Relaxed structures from a DFT study of these cases:
- the reaction [C5H7O2]* + Mo(CO)6 → [C5H7O2]Mo(CO)5* + CO at a full inhibitor layer of acetylacetone (enol) (bound by Hacac → C5H7O2* + ½ H2; 3.3 per nm²), less one molecule per cell, on bare Mo(110)
- Mo(CO)6 adsorbed on a full inhibitor layer of acetylacetone (enol) (bound by Hacac → C5H7O2* + ½ H2; 3.3 per nm²), less one molecule per cell, on bare Mo(110)
- the reaction Mo(CO)6 → Mo(CO)5* + CO* at a full inhibitor layer of acetylacetone (enol) (bound by Hacac → C5H7O2* + ½ H2; 3.3 per nm²), less one molecule per cell, on bare Mo(110)
- the reaction [C5H7O2]* + Mo(CO)6 → [C5H7O2]Mo(CO)5* + CO at a full inhibitor layer of acetylacetone (enol) (bound by Hacac → C5H7O2* + ½ H2; 3.3 per nm²) on bare Mo(110)
- the reaction Mo(CO)6 → Mo(CO)5* + CO* at a full inhibitor layer of acetylacetone (enol) (bound by Hacac → C5H7O2* + ½ H2; 3.3 per nm²) on bare Mo(110)
- Mo(CO)6 adsorbed on a full inhibitor layer of acetylacetone (enol) (bound by Hacac → C5H7O2* + ½ H2; 3.3 per nm²) on bare Mo(110)

They can include metastable forms and reference structures, such as a clean host or a free molecule. Learned potentials proposed many of the starting structures, and made any amorphous part.

A slab (C31H35Mo89O16), relaxed in r2SCAN+rVV10 with the first 44 atoms held:
171
Lattice="12.9631 0 0 -6.1003 11.8623 0 0 0 30" pbc="T T F"
Mo 6.482 0 6
Mo 9.15 0.539 6
Mo 11.819 1.078 6
Mo 1.525 1.618 6
Mo 4.194 2.157 6
Mo 6.863 2.696 6
Mo 9.532 3.235 6
Mo -0.762 3.774 6
Mo 1.906 4.314 6
Mo 4.575 4.853 6
Mo 7.244 5.392 6
Mo -3.05 5.931 6
Mo -0.381 6.47 6
Mo 2.288 7.01 6
Mo 4.957 7.549 6
Mo 7.625 8.088 6
Mo -2.669 8.627 6
Mo 0 9.166 6
Mo 2.669 9.706 6
Mo 5.338 10.245 6
Mo -4.957 10.784 6
Mo -2.288 11.323 6
Mo 0 0 8.223
Mo 2.669 0.539 8.223
Mo 5.338 1.078 8.223
Mo 8.007 1.618 8.223
Mo 10.676 2.157 8.223
Mo 0.381 2.696 8.223
Mo 3.05 3.235 8.223
Mo 5.719 3.774 8.223
Mo 8.388 4.314 8.223
Mo -1.906 4.853 8.223
Mo 0.763 5.392 8.223
Mo 3.431 5.931 8.223
Mo 6.1 6.47 8.223
Mo 8.769 7.01 8.223
Mo -1.525 7.549 8.223
Mo 1.144 8.088 8.223
Mo 3.813 8.627 8.223
Mo 6.482 9.166 8.223
Mo -3.813 9.706 8.223
Mo -1.144 10.245 8.223
Mo 1.525 10.784 8.223
Mo 4.194 11.323 8.223
Mo 9.147 0.517 10.414
Mo 11.808 1.068 10.423
Mo 6.868 2.675 10.413
Mo 9.524 3.275 10.442
Mo -0.75 3.769 10.434
Mo 1.895 4.331 10.378
Mo 7.255 5.388 10.445
Mo 7.654 8.074 10.387
Mo -2.689 8.658 10.408
Mo 1.543 1.6 10.465
Mo 4.209 2.144 10.5
Mo 4.584 4.853 10.509
Mo -3.03 5.949 10.474
Mo -0.381 6.489 10.483
Mo 2.282 7.029 10.515
Mo 4.96 7.542 10.455
Mo -0.009 9.177 10.495
Mo 2.671 9.696 10.518
Mo 5.356 10.232 10.457
Mo -4.957 10.797 10.507
Mo -2.294 11.318 10.451
Mo 0.389 11.849 10.47
Mo 12.885 0.097 12.611
Mo 5.251 1.105 12.604
Mo 8.048 1.632 12.623
Mo 10.686 2.136 12.561
Mo 0.395 2.79 12.57
Mo 2.906 3.242 12.642
Mo 8.377 4.299 12.615
Mo 3.525 5.827 12.624
Mo 6.167 6.541 12.645
Mo 8.826 6.943 12.605
Mo -1.586 7.692 12.631
Mo 6.477 9.049 12.587
Mo 1.493 10.841 12.632
Mo 5.909 3.759 12.737
Mo 0.773 5.432 12.654
Mo 1.142 8.052 12.736
Mo 3.818 8.665 12.67
Mo -3.832 9.772 12.659
Mo -1.156 10.287 12.654
Mo 4.177 11.316 12.665
Mo 2.584 0.57 12.773
Mo -1.686 4.849 12.763
O 8.774 0.05 14.146
O 9.681 5.459 14.079
O 5.219 2.423 14.244
O -1.387 3.183 14.154
O 4.874 6.366 14.244
O 5.642 11.227 14.21
O 1.234 0.319 14.337
O 0.813 6.528 14.343
O 0.309 10.108 14.31
O 2.569 8.491 14.412
C 7.568 9.779 14.418
C 3.787 4.288 14.509
C 5.134 4.983 14.521
C 9.293 2.399 14.556
C 3.905 2.824 14.59
C -0.473 5.936 14.604
C -2.918 6.758 14.565
C 6.059 9.946 14.55
C 8.359 1.279 14.711
C 10.737 2.178 14.689
C -1.48 7.028 14.689
C -4.482 10.91 14.737
H 8.877 3.333 14.958
H 7.852 8.925 15.021
H 3.045 4.711 15.198
H 8.124 7.082 15.534
H -1.254 7.762 15.468
H 6.548 0.598 15.614
C 0.253 9.825 15.585
H -1.844 9.918 15.624
H 3.648 1.065 15.72
H -0.607 1.231 15.719
H 0.365 4.276 15.745
C 2.301 8.416 15.686
C 3.424 2.124 15.822
C 5.903 4.863 15.824
H 6.861 5.383 15.759
C 9.194 7.111 15.754
C 7.451 1.141 15.882
C 11.315 1.506 15.888
C -0.347 5.097 15.864
C 5.48 9.5 15.859
H 4.399 9.655 15.863
H 2.349 2.236 15.964
H 3.994 7.163 16.038
H 5.694 8.449 16.042
H 10.75 0.609 16.138
H 6.097 3.817 16.054
H -1.313 4.672 16.141
H -3.502 8.094 16.138
H 7.159 2.126 16.241
C 1.222 9.091 16.249
C -4.108 10.919 16.206
C -1.006 10.237 16.253
H -1.068 11.329 16.309
H 9.392 6.375 16.544
C 3.083 7.471 16.538
H -3.268 11.555 16.453
H 5.32 5.299 16.647
H -3.907 9.918 16.581
H 7.962 0.612 16.698
H 11.263 2.198 16.738
H 3.952 2.504 16.708
H -0.007 5.753 16.676
H 2.469 6.577 16.698
H 5.903 10.092 16.681
H -4.979 11.308 16.749
H 1.048 8.919 17.304
H -1.109 9.82 17.253
H 3.307 7.903 17.516
O 9.081 3.628 17.584
O 6.963 7.578 18.276
C 9.092 4.425 18.401
O -1.487 7.448 18.507
C 7.725 6.953 18.851
C -2.337 6.86 18.994
Mo 9.094 5.832 19.897
C 7.554 4.822 20.811
C 10.467 4.706 20.932
O 6.698 4.262 21.315
C 9.078 7.221 21.411
O -1.731 4.08 21.503
O -3.896 7.991 22.253

A slab (C31H35Mo89O16), relaxed in r2SCAN+rVV10 with the first 44 atoms held:
171
Lattice="12.9631 0 0 -6.1003 11.8623 0 0 0 30" pbc="T T F"
Mo 6.482 0 6
Mo 9.15 0.539 6
Mo 11.819 1.078 6
Mo 1.525 1.618 6
Mo 4.194 2.157 6
Mo 6.863 2.696 6
Mo 9.532 3.235 6
Mo -0.762 3.774 6
Mo 1.906 4.314 6
Mo 4.575 4.853 6
Mo 7.244 5.392 6
Mo -3.05 5.931 6
Mo -0.381 6.47 6
Mo 2.288 7.01 6
Mo 4.957 7.549 6
Mo 7.625 8.088 6
Mo -2.669 8.627 6
Mo 0 9.166 6
Mo 2.669 9.706 6
Mo 5.338 10.245 6
Mo -4.957 10.784 6
Mo -2.288 11.323 6
Mo 0 0 8.223
Mo 2.669 0.539 8.223
Mo 5.338 1.078 8.223
Mo 8.007 1.618 8.223
Mo 10.676 2.157 8.223
Mo 0.381 2.696 8.223
Mo 3.05 3.235 8.223
Mo 5.719 3.774 8.223
Mo 8.388 4.314 8.223
Mo -1.906 4.853 8.223
Mo 0.763 5.392 8.223
Mo 3.431 5.931 8.223
Mo 6.1 6.47 8.223
Mo 8.769 7.01 8.223
Mo -1.525 7.549 8.223
Mo 1.144 8.088 8.223
Mo 3.813 8.627 8.223
Mo 6.482 9.166 8.223
Mo -3.813 9.706 8.223
Mo -1.144 10.245 8.223
Mo 1.525 10.784 8.223
Mo 4.194 11.323 8.223
Mo 9.147 0.517 10.414
Mo 11.808 1.068 10.423
Mo 6.868 2.676 10.413
Mo 9.524 3.274 10.442
Mo -0.75 3.769 10.434
Mo 1.896 4.331 10.378
Mo 7.255 5.388 10.445
Mo 7.654 8.075 10.387
Mo -2.689 8.658 10.408
Mo 1.543 1.6 10.465
Mo 4.208 2.144 10.5
Mo 4.584 4.853 10.509
Mo -3.031 5.949 10.474
Mo -0.381 6.489 10.483
Mo 2.282 7.029 10.515
Mo 4.96 7.542 10.455
Mo -0.009 9.177 10.495
Mo 2.671 9.696 10.519
Mo 5.356 10.232 10.457
Mo -4.957 10.797 10.507
Mo -2.293 11.318 10.451
Mo 0.389 11.849 10.47
Mo 12.885 0.097 12.611
Mo 5.251 1.105 12.604
Mo 8.047 1.631 12.623
Mo 10.686 2.137 12.561
Mo 0.396 2.79 12.569
Mo 2.906 3.242 12.642
Mo 8.377 4.299 12.615
Mo 3.526 5.827 12.624
Mo 6.168 6.542 12.644
Mo 8.825 6.942 12.607
Mo -1.585 7.693 12.631
Mo 6.478 9.049 12.587
Mo 1.493 10.841 12.632
Mo 5.91 3.759 12.738
Mo 0.773 5.432 12.654
Mo 1.143 8.051 12.736
Mo 3.818 8.665 12.669
Mo -3.832 9.772 12.658
Mo -1.156 10.286 12.654
Mo 4.178 11.316 12.665
Mo 2.584 0.568 12.774
Mo -1.685 4.849 12.763
O 8.774 0.05 14.146
O 9.681 5.461 14.079
O 5.218 2.423 14.244
O -1.388 3.184 14.155
O 4.877 6.366 14.244
O 5.642 11.227 14.211
O 1.232 0.321 14.338
O 0.814 6.527 14.343
O 0.307 10.111 14.311
O 2.568 8.493 14.411
C 7.568 9.781 14.418
C 3.787 4.289 14.509
C 5.135 4.983 14.521
C 6.059 9.946 14.55
C 9.292 2.4 14.555
C 3.904 2.824 14.59
C -0.473 5.935 14.604
C -2.917 6.759 14.565
C 8.358 1.28 14.711
C 10.736 2.179 14.689
C -1.478 7.028 14.688
C -4.483 10.912 14.738
H 8.876 3.334 14.957
H 7.853 8.927 15.022
H 3.045 4.711 15.198
H 8.127 7.083 15.538
H -1.252 7.762 15.468
H 6.547 0.599 15.615
C 0.252 9.827 15.586
H -1.846 9.909 15.631
H 3.645 1.065 15.717
H -0.609 1.232 15.72
H 0.363 4.274 15.745
C 2.3 8.417 15.685
C 3.423 2.124 15.821
C 5.903 4.862 15.824
H 6.863 5.38 15.759
C 9.197 7.113 15.756
C 7.451 1.142 15.883
C 11.313 1.507 15.889
C -0.347 5.097 15.864
C 5.478 9.5 15.858
H 4.399 9.655 15.861
H 2.348 2.237 15.964
H 3.988 7.158 16.033
H 5.692 8.448 16.039
H 10.748 0.609 16.138
H 6.094 3.816 16.056
H -1.314 4.673 16.141
H -3.499 8.097 16.136
H 7.161 2.127 16.242
C 1.221 9.092 16.249
C -4.11 10.921 16.207
C -1.007 10.238 16.254
H -1.075 11.33 16.3
H 9.4 6.379 16.547
C 3.083 7.473 16.538
H -3.27 11.557 16.456
H 5.321 5.3 16.647
H -3.911 9.921 16.583
H 7.962 0.612 16.697
H 11.259 2.199 16.739
H 3.951 2.501 16.708
H -0.005 5.753 16.675
H 2.465 6.583 16.707
H 5.902 10.09 16.681
H -4.982 11.31 16.75
H 1.047 8.919 17.304
H -1.104 9.829 17.258
H 3.316 7.909 17.511
O 9.075 3.634 17.588
O 7.01 7.629 18.267
C 9.094 4.435 18.402
O -1.439 7.432 18.522
C 7.761 6.99 18.843
C -2.301 6.854 19.001
Mo 9.109 5.848 19.893
C 7.553 4.86 20.803
C 10.457 4.701 20.937
O 6.687 4.315 21.307
C 9.106 7.23 21.413
O -1.757 4.062 21.514
O -3.862 7.995 22.259

A slab (C25H35Mo88O10), relaxed in r2SCAN+rVV10 with the first 44 atoms held:
158
Lattice="12.9631 0 0 -6.1003 11.8623 0 0 0 25" pbc="T T F"
Mo 6.482 0 6
Mo 9.15 0.539 6
Mo 11.819 1.078 6
Mo 1.525 1.618 6
Mo 4.194 2.157 6
Mo 6.863 2.696 6
Mo 9.532 3.235 6
Mo -0.762 3.774 6
Mo 1.906 4.314 6
Mo 4.575 4.853 6
Mo 7.244 5.392 6
Mo -3.05 5.931 6
Mo -0.381 6.47 6
Mo 2.288 7.01 6
Mo 4.957 7.549 6
Mo 7.625 8.088 6
Mo -2.669 8.627 6
Mo 0 9.166 6
Mo 2.669 9.706 6
Mo 5.338 10.245 6
Mo -4.957 10.784 6
Mo -2.288 11.323 6
Mo 0 0 8.223
Mo 2.669 0.539 8.223
Mo 5.338 1.078 8.223
Mo 8.007 1.618 8.223
Mo 10.676 2.157 8.223
Mo 0.381 2.696 8.223
Mo 3.05 3.235 8.223
Mo 5.719 3.774 8.223
Mo 8.388 4.314 8.223
Mo -1.906 4.853 8.223
Mo 0.763 5.392 8.223
Mo 3.431 5.931 8.223
Mo 6.1 6.47 8.223
Mo 8.769 7.01 8.223
Mo -1.525 7.549 8.223
Mo 1.144 8.088 8.223
Mo 3.813 8.627 8.223
Mo 6.482 9.166 8.223
Mo -3.813 9.706 8.223
Mo -1.144 10.245 8.223
Mo 1.525 10.784 8.223
Mo 4.194 11.323 8.223
Mo 9.147 0.518 10.415
Mo 11.807 1.067 10.423
Mo 6.868 2.675 10.412
Mo 9.523 3.274 10.442
Mo -0.751 3.769 10.435
Mo 1.895 4.331 10.377
Mo 7.256 5.388 10.446
Mo 7.654 8.075 10.388
Mo -2.689 8.657 10.408
Mo 1.542 1.6 10.465
Mo 4.208 2.144 10.5
Mo 4.585 4.854 10.508
Mo -3.03 5.95 10.475
Mo -0.381 6.49 10.484
Mo 2.282 7.03 10.514
Mo 4.961 7.542 10.454
Mo -0.009 9.177 10.495
Mo 2.672 9.697 10.519
Mo 5.356 10.232 10.458
Mo -4.957 10.797 10.507
Mo -2.293 11.319 10.45
Mo 0.39 11.85 10.471
Mo 12.883 0.095 12.612
Mo 5.252 1.107 12.604
Mo 8.048 1.634 12.628
Mo 10.687 2.135 12.561
Mo 0.395 2.789 12.569
Mo 2.904 3.243 12.639
Mo 8.376 4.299 12.614
Mo 3.525 5.827 12.62
Mo 6.17 6.541 12.644
Mo 8.83 6.94 12.612
Mo -1.586 7.695 12.634
Mo 6.48 9.049 12.589
Mo 1.494 10.842 12.632
Mo 5.908 3.759 12.735
Mo 0.772 5.433 12.652
Mo 1.142 8.053 12.735
Mo 3.818 8.664 12.667
Mo -3.828 9.773 12.656
Mo -1.155 10.286 12.654
Mo 4.179 11.315 12.667
Mo 2.583 0.568 12.774
Mo -1.687 4.848 12.764
O 8.772 0.051 14.149
O 9.679 5.463 14.081
O 5.212 2.425 14.242
O -1.386 3.181 14.155
O 4.872 6.37 14.24
O 5.646 11.214 14.213
O 1.231 0.323 14.337
O 0.816 6.531 14.339
O 0.309 10.114 14.312
O 2.571 8.496 14.408
C 7.583 9.779 14.416
C 3.781 4.293 14.503
C 5.129 4.985 14.515
C 9.294 2.398 14.564
C 3.898 2.829 14.587
C -0.468 5.934 14.603
C -2.916 6.754 14.582
C 6.073 9.936 14.556
C 8.358 1.279 14.716
C 10.738 2.171 14.687
C -1.477 7.023 14.69
C -4.476 10.917 14.736
H 8.883 3.331 14.976
H 7.877 8.925 15.015
H 3.039 4.717 15.192
H -1.246 7.761 15.465
H 6.533 0.629 15.62
H 8.138 7.069 15.576
C 0.259 9.832 15.587
H -1.839 9.897 15.641
H 3.639 1.075 15.723
H -0.606 1.243 15.735
H 0.387 4.282 15.74
C 2.307 8.423 15.683
C 3.418 2.134 15.822
C 5.898 4.86 15.815
H 6.858 5.374 15.752
C 9.21 7.101 15.786
C 7.453 1.142 15.89
C 11.31 1.503 15.891
C -0.334 5.094 15.861
C 5.506 9.496 15.873
H 4.424 9.63 15.881
H 2.343 2.249 15.963
H 6.084 3.812 16.044
H 4.002 7.173 16.033
H 10.755 0.597 16.128
H -1.295 4.66 16.138
H 5.74 8.449 16.067
H -3.487 8.089 16.156
C 1.232 9.101 16.249
C -4.099 10.927 16.203
H 7.19 2.127 16.271
C -1 10.239 16.257
H -1.078 11.33 16.294
H -3.257 11.559 16.449
C 3.088 7.474 16.532
H 5.317 5.296 16.64
H 9.424 6.374 16.58
H -3.902 9.926 16.578
H 7.955 0.582 16.691
H 11.236 2.191 16.744
H 3.946 2.516 16.706
H -0.002 5.752 16.675
H 2.477 6.576 16.681
H 5.922 10.108 16.684
H -4.968 11.32 16.747
H 1.066 8.935 17.306
H -1.091 9.839 17.266
H 3.305 7.899 17.514

A slab (C31H35Mo89O16), relaxed in r2SCAN+rVV10 with the first 44 atoms held:
171
Lattice="12.9631 0 0 -6.1003 11.8623 0 0 0 30" pbc="T T F"
Mo 6.482 0 6
Mo 9.15 0.539 6
Mo 11.819 1.078 6
Mo 1.525 1.618 6
Mo 4.194 2.157 6
Mo 6.863 2.696 6
Mo 9.532 3.235 6
Mo -0.762 3.774 6
Mo 1.906 4.314 6
Mo 4.575 4.853 6
Mo 7.244 5.392 6
Mo -3.05 5.931 6
Mo -0.381 6.47 6
Mo 2.288 7.01 6
Mo 4.957 7.549 6
Mo 7.625 8.088 6
Mo -2.669 8.627 6
Mo 0 9.166 6
Mo 2.669 9.706 6
Mo 5.338 10.245 6
Mo -4.957 10.784 6
Mo -2.288 11.323 6
Mo 0 0 8.223
Mo 2.669 0.539 8.223
Mo 5.338 1.078 8.223
Mo 8.007 1.618 8.223
Mo 10.676 2.157 8.223
Mo 0.381 2.696 8.223
Mo 3.05 3.235 8.223
Mo 5.719 3.774 8.223
Mo 8.388 4.314 8.223
Mo -1.906 4.853 8.223
Mo 0.763 5.392 8.223
Mo 3.431 5.931 8.223
Mo 6.1 6.47 8.223
Mo 8.769 7.01 8.223
Mo -1.525 7.549 8.223
Mo 1.144 8.088 8.223
Mo 3.813 8.627 8.223
Mo 6.482 9.166 8.223
Mo -3.813 9.706 8.223
Mo -1.144 10.245 8.223
Mo 1.525 10.784 8.223
Mo 4.194 11.323 8.223
Mo 9.145 0.51 10.428
Mo 11.808 1.069 10.422
Mo 6.867 2.668 10.415
Mo 9.519 3.271 10.446
Mo -0.75 3.771 10.437
Mo 1.895 4.337 10.381
Mo 7.649 8.072 10.378
Mo -2.68 8.646 10.395
Mo 1.55 1.605 10.458
Mo 4.212 2.147 10.496
Mo 4.583 4.853 10.511
Mo 7.252 5.382 10.45
Mo -3.032 5.945 10.472
Mo -0.381 6.49 10.491
Mo 2.277 7.031 10.511
Mo 4.962 7.545 10.451
Mo -0.005 9.181 10.498
Mo 2.67 9.7 10.52
Mo 5.356 10.235 10.46
Mo -4.959 10.797 10.494
Mo -2.284 11.317 10.451
Mo 0.394 11.847 10.481
Mo 12.898 0.11 12.609
Mo 5.234 1.099 12.613
Mo 10.696 2.137 12.557
Mo 0.39 2.8 12.572
Mo 2.895 3.256 12.646
Mo 8.37 4.286 12.613
Mo 3.534 5.834 12.627
Mo 6.174 6.556 12.626
Mo 8.826 6.934 12.609
Mo -1.586 7.718 12.638
Mo 3.804 8.658 12.644
Mo 6.477 9.046 12.599
Mo -3.838 9.746 12.581
Mo 2.579 0.584 12.726
Mo 8.055 1.626 12.651
Mo 5.884 3.725 12.734
Mo 0.774 5.446 12.672
Mo 1.139 8.059 12.731
Mo -1.146 10.287 12.675
Mo 1.467 10.839 12.688
Mo 4.183 11.303 12.679
Mo -1.694 4.867 12.767
O -1.34 3.184 14.133
O 9.67 5.472 14.073
O 8.785 0.074 14.165
O 5.699 11.193 14.195
O 1.324 0.295 14.347
O 5.123 2.389 14.27
O 4.942 6.333 14.255
O 0.772 6.559 14.351
O 2.56 8.474 14.381
C 3.774 4.313 14.516
C 5.138 4.945 14.498
C 7.643 9.768 14.456
O 0.274 10.31 14.526
C -4.321 10.857 14.525
C 9.352 2.412 14.558
C 3.822 2.842 14.623
C -0.514 5.968 14.615
C -2.962 6.758 14.607
C 6.17 9.943 14.587
C 8.403 1.311 14.738
C 10.792 2.174 14.68
C -1.528 7.056 14.707
H 8.959 3.355 14.963
H 7.949 8.922 15.057
H 3.05 4.777 15.195
H -2.482 11.368 15.432
H -1.299 7.809 15.472
H 6.988 5.222 15.571
H 8.068 7.009 15.57
H -2.932 9.699 15.642
C -3.324 10.715 15.629
H 6.535 0.867 15.699
H -0.545 1.228 15.706
C 6.029 4.728 15.71
C 2.359 8.406 15.666
H 0.331 4.311 15.754
C 9.135 7.034 15.811
H 4.474 9.629 15.843
C 0.436 10.034 15.784
H 3.329 1.201 15.944
C 7.532 1.223 15.94
C 11.375 1.5 15.874
C 3.289 2.282 15.909
H 6.177 3.665 15.865
C -0.387 5.126 15.872
C 5.556 9.487 15.876
H 2.246 2.575 16.038
H 4.036 7.114 15.957
H 10.815 0.598 16.116
H 5.773 8.436 16.06
H -1.35 4.695 16.151
H -3.596 7.989 16.276
C 1.403 9.176 16.305
H 7.441 2.21 16.391
C 3.139 7.428 16.478
H -0.942 11.549 16.475
H 5.486 5.198 16.587
H 9.333 6.251 16.552
H 2.506 6.546 16.629
H -3.753 10.95 16.614
H 7.986 0.561 16.688
H 11.314 2.185 16.728
H -0.052 5.782 16.687
H 5.95 10.076 16.713
H 3.867 2.679 16.754
C -0.49 10.622 16.809
H -1.281 9.915 17.068
H 1.361 9.047 17.379
H 3.381 7.833 17.462
H 0.067 10.822 17.724
O 9.291 3.911 17.895
C 8.214 4.247 18.107
Mo 6.298 4.799 18.535
C 6.863 6.764 18.471
O 7.225 7.853 18.489
C 5.835 2.813 18.673
C -1.888 7.439 18.65
O 5.621 1.695 18.811
C 4.36 5.278 18.999
O -2.507 6.687 19.215
O 3.283 5.517 19.306
C 6.724 4.784 20.438
O 6.975 4.791 21.562

A slab (C31H35Mo89O16), relaxed in r2SCAN+rVV10 with the first 44 atoms held:
171
Lattice="12.9631 0 0 -6.1003 11.8623 0 0 0 30" pbc="T T F"
Mo 6.482 0 6
Mo 9.15 0.539 6
Mo 11.819 1.078 6
Mo 1.525 1.618 6
Mo 4.194 2.157 6
Mo 6.863 2.696 6
Mo 9.532 3.235 6
Mo -0.762 3.774 6
Mo 1.906 4.314 6
Mo 4.575 4.853 6
Mo 7.244 5.392 6
Mo -3.05 5.931 6
Mo -0.381 6.47 6
Mo 2.288 7.01 6
Mo 4.957 7.549 6
Mo 7.625 8.088 6
Mo -2.669 8.627 6
Mo 0 9.166 6
Mo 2.669 9.706 6
Mo 5.338 10.245 6
Mo -4.957 10.784 6
Mo -2.288 11.323 6
Mo 0 0 8.223
Mo 2.669 0.539 8.223
Mo 5.338 1.078 8.223
Mo 8.007 1.618 8.223
Mo 10.676 2.157 8.223
Mo 0.381 2.696 8.223
Mo 3.05 3.235 8.223
Mo 5.719 3.774 8.223
Mo 8.388 4.314 8.223
Mo -1.906 4.853 8.223
Mo 0.763 5.392 8.223
Mo 3.431 5.931 8.223
Mo 6.1 6.47 8.223
Mo 8.769 7.01 8.223
Mo -1.525 7.549 8.223
Mo 1.144 8.088 8.223
Mo 3.813 8.627 8.223
Mo 6.482 9.166 8.223
Mo -3.813 9.706 8.223
Mo -1.144 10.245 8.223
Mo 1.525 10.784 8.223
Mo 4.194 11.323 8.223
Mo 9.146 0.517 10.415
Mo 11.807 1.069 10.423
Mo 6.87 2.675 10.41
Mo 9.522 3.275 10.444
Mo -0.752 3.769 10.435
Mo 1.895 4.33 10.379
Mo 7.254 5.389 10.447
Mo 7.656 8.077 10.384
Mo -2.689 8.658 10.409
Mo 1.543 1.601 10.465
Mo 4.208 2.143 10.498
Mo 4.583 4.853 10.507
Mo -3.031 5.949 10.475
Mo -0.381 6.489 10.484
Mo 2.282 7.029 10.516
Mo 4.961 7.542 10.454
Mo -0.008 9.177 10.494
Mo 2.671 9.697 10.519
Mo 5.356 10.232 10.459
Mo -4.958 10.798 10.507
Mo -2.294 11.317 10.451
Mo 0.39 11.847 10.471
Mo 12.883 0.096 12.612
Mo 5.251 1.101 12.595
Mo 8.05 1.628 12.632
Mo 10.684 2.137 12.563
Mo 0.393 2.789 12.571
Mo 2.903 3.244 12.642
Mo 8.375 4.298 12.612
Mo 3.53 5.824 12.626
Mo 6.167 6.554 12.635
Mo 8.83 6.938 12.613
Mo -1.584 7.697 12.632
Mo 6.48 9.046 12.592
Mo 1.489 10.84 12.637
Mo 5.901 3.748 12.721
Mo 0.771 5.431 12.654
Mo 1.147 8.049 12.734
Mo 3.814 8.662 12.668
Mo -3.829 9.77 12.655
Mo -1.155 10.282 12.66
Mo 4.178 11.319 12.667
Mo 2.583 0.568 12.771
Mo -1.689 4.85 12.766
O 8.773 0.053 14.146
O 9.678 5.472 14.084
O 5.216 2.411 14.235
O -1.384 3.182 14.153
O 5.645 11.217 14.21
O 1.229 0.316 14.337
O 4.888 6.343 14.256
O 0.819 6.533 14.338
O 0.294 10.144 14.329
O 2.561 8.507 14.409
C 7.58 9.777 14.418
C 3.782 4.27 14.535
C 5.121 4.96 14.499
C 9.3 2.398 14.565
C 3.901 2.805 14.584
C -0.466 5.938 14.604
C -2.911 6.762 14.583
C 6.064 9.937 14.552
C 8.364 1.279 14.724
C 10.744 2.175 14.692
C -1.473 7.029 14.688
C -4.496 10.917 14.759
H 8.892 3.332 14.975
H 7.866 8.924 15.023
H 3.047 4.687 15.234
H -1.241 7.77 15.459
H 6.532 0.655 15.645
H 6.95 5.327 15.577
H 8.148 7.074 15.588
C 0.245 9.842 15.599
H -1.852 9.969 15.648
H 3.67 1.021 15.67
H -0.596 1.252 15.739
H 0.381 4.279 15.727
C 6.019 4.78 15.711
C 2.296 8.431 15.684
C 3.408 2.07 15.787
C 9.222 7.122 15.786
C 7.472 1.134 15.908
C 11.319 1.509 15.896
H 2.326 2.143 15.894
H 6.225 3.726 15.861
C -0.334 5.095 15.859
C 5.494 9.495 15.866
H 4.415 9.654 15.876
H 3.976 7.156 16.024
H 5.705 8.442 16.046
H 10.767 0.601 16.135
H -1.295 4.666 16.145
H -3.488 8.12 16.138
C -4.133 10.932 16.229
H 7.247 2.114 16.326
C 1.22 9.106 16.252
C -1.008 10.244 16.287
H -1.048 11.332 16.403
C 3.085 7.496 16.541
H -3.287 11.556 16.483
H 5.445 5.21 16.591
H 9.455 6.416 16.592
H -3.957 9.932 16.617
H 7.972 0.544 16.687
H 11.241 2.196 16.747
H 3.889 2.448 16.697
H 0.012 5.746 16.673
H 5.925 10.083 16.686
H 2.459 6.621 16.754
H -5.003 11.339 16.76
H 1.058 8.934 17.309
H -1.116 9.785 17.269
H 3.343 7.952 17.498
O 9.264 3.918 17.796
C 8.201 4.282 18.034
C 1.493 3.423 18.305
O 0.753 2.58 18.412
C 6.965 6.863 18.399
O 7.348 7.944 18.38
Mo 6.33 4.925 18.531
C 5.742 2.974 18.719
O 5.453 1.876 18.876
C 4.477 5.573 19.124
O 3.48 5.95 19.541
C 6.853 4.914 20.409
O 7.158 4.914 21.519
